Relaxed surfaces of Zr2N (P42/mnm)

Miller indices refer to the conventional cell with roughly a = 5.4 Å, c = 3.3 Å. A slab's termination, or an adsorbate's site, needn't be the most stable one. Unless it was free, the lattice is the bulk crystal's, which may come from another functional.

A (310) slab (24 N and 48 Zr atoms), relaxed in r2SCAN with the first 28 atoms held:
72
Lattice="6.6066 0 0 0 17.1216 0 0 0 25.2729" pbc="T T F"
N 1.652 5.136 10.924
N 4.955 5.136 10.924
N 0 13.697 10.924
N 3.303 13.697 10.924
Zr 0 0.696 11.244
Zr 3.303 0.696 11.244
Zr 1.652 15.09 11.621
Zr 4.955 15.09 11.621
Zr 1.652 7.168 11.94
Zr 4.955 7.168 11.94
Zr 0 4.44 12.317
Zr 3.303 4.44 12.317
N 1.652 0 12.636
N 4.955 0 12.636
N 0 8.561 12.636
N 3.303 8.561 12.636
Zr 0 12.681 12.956
Zr 3.303 12.681 12.956
Zr 1.652 9.953 13.333
Zr 4.955 9.953 13.333
Zr 1.652 2.032 13.652
Zr 4.955 2.032 13.652
Zr 0 16.425 14.029
Zr 3.303 16.425 14.029
N 0 3.424 14.349
N 3.303 3.424 14.349
N 1.652 11.985 14.349
N 4.955 11.985 14.349
N 6.603 7.068 7.831
Zr 3.305 10.99 7.943
Zr 6.606 10.976 7.961
N 1.65 15.386 8.038
Zr 1.593 8.295 8.061
Zr 5.012 8.299 8.065
Zr 1.652 0.204 8.659
Zr 4.952 0.228 8.711
Zr 0.03 14.386 8.796
Zr 3.278 14.39 8.793
N 3.331 1.601 9.083
N 6.578 1.595 9.091
N 1.667 10.265 9.199
N 4.938 10.273 9.203
Zr 0.002 5.873 9.55
Zr 3.302 5.909 9.656
Zr 1.653 3.042 9.878
Zr 4.95 3.05 9.877
Zr 1.653 12.227 10.317
Zr 4.955 12.235 10.323
Zr 0.001 9.533 10.614
Zr 3.3 9.496 10.577
Zr 3.305 7.589 14.659
Zr 6.603 7.625 14.696
Zr 1.651 4.886 14.95
Zr 4.957 4.894 14.956
Zr 1.647 14.072 15.396
Zr 4.956 14.079 15.395
Zr 6.605 11.212 15.617
Zr 3.305 11.249 15.723
N 1.635 6.848 16.07
N 4.97 6.857 16.073
N 0.028 15.521 16.19
N 3.275 15.527 16.182
Zr 3.333 2.736 16.477
Zr 6.582 2.731 16.48
Zr 1.648 16.893 16.562
Zr 4.956 16.917 16.614
N 4.953 1.736 17.235
Zr 1.709 8.823 17.208
Zr 4.896 8.826 17.212
Zr 0.002 6.131 17.33
Zr 3.302 6.145 17.312
N 3.3 10.053 17.442

A (221) slab (28 N and 56 Zr atoms), relaxed in r2SCAN:
84
Lattice="8.5418 0 0 1.6779 13.6896 0 0 0 26.5937" pbc="T T F"
N 0.245 0.147 7.835
Zr 1.415 5.02 7.974
Zr 6.519 11.821 7.981
N 8.078 4.06 8.276
N 4.62 10.932 8.282
Zr 3.713 13.02 8.416
Zr 0.632 2.068 8.465
Zr 7.151 6.122 8.503
Zr 5.695 8.938 8.552
Zr 6.175 3.162 8.931
Zr 2.751 9.975 8.939
N 2.529 1.293 9.22
N 7.62 8.121 9.194
Zr 9.215 13.18 9.384
Zr 4.144 6.355 9.488
Zr 4.495 0.526 9.974
Zr 3.079 3.323 10.011
N 2.118 5.367 9.958
Zr 1.051 7.358 9.973
Zr 8.176 10.135 9.994
N 7.211 12.195 9.975
Zr 8.64 4.373 10.572
Zr 5.209 11.21 10.581
N 1.67 9.414 10.749
N 5.096 2.569 10.751
Zr 1.538 0.754 11.204
Zr 6.641 7.594 11.175
Zr 7.094 1.82 11.561
Zr 5.67 4.595 11.636
N 4.678 6.634 11.632
Zr 3.65 8.66 11.601
Zr 2.242 11.443 11.608
N 9.778 13.476 11.591
Zr 2.687 5.66 12.149
Zr 7.795 12.502 12.139
N 7.653 3.838 12.504
N 4.216 10.682 12.506
Zr 4.133 2.047 12.772
Zr 9.227 8.893 12.753
N 2.116 1.061 13.297
Zr 1.107 3.097 13.276
Zr 8.23 5.88 13.311
N 7.226 7.906 13.297
Zr 6.222 9.932 13.283
Zr 4.803 12.715 13.317
Zr 0.099 0.075 13.822
Zr 5.226 6.919 13.841
N 1.694 5.13 14.087
N 6.8 11.974 14.089
Zr 3.224 10.152 14.445
Zr 6.658 3.31 14.454
Zr 5.681 0.303 15.033
N 4.675 2.336 15.002
Zr 3.669 4.369 14.986
Zr 2.261 7.152 14.993
N 1.233 9.178 14.962
Zr 8.782 11.217 14.957
Zr 2.695 1.368 15.39
Zr 7.812 8.218 15.418
N 4.241 6.398 15.845
N 9.357 13.243 15.843
Zr 0.701 4.602 16.013
Zr 5.812 11.439 16.022
Zr 8.28 1.596 16.619
N 7.241 3.617 16.619
Zr 6.276 5.677 16.599
Zr 4.86 8.454 16.621
N 3.793 10.445 16.636
Zr 2.832 12.489 16.583
Zr 1.767 9.457 17.106
Zr 5.237 2.632 17.21
N 1.704 0.829 17.374
N 6.832 7.691 17.4
Zr 3.16 5.837 17.655
Zr 8.277 12.65 17.662
Zr 8.757 6.874 18.041
Zr 3.601 0.054 18.128
Zr 7.301 9.69 18.091
Zr 2.198 2.792 18.178
N 1.291 4.88 18.311
N 6.375 11.752 18.318
Zr 7.934 3.991 18.613
Zr 4.496 10.792 18.62
N 3.988 1.976 18.758
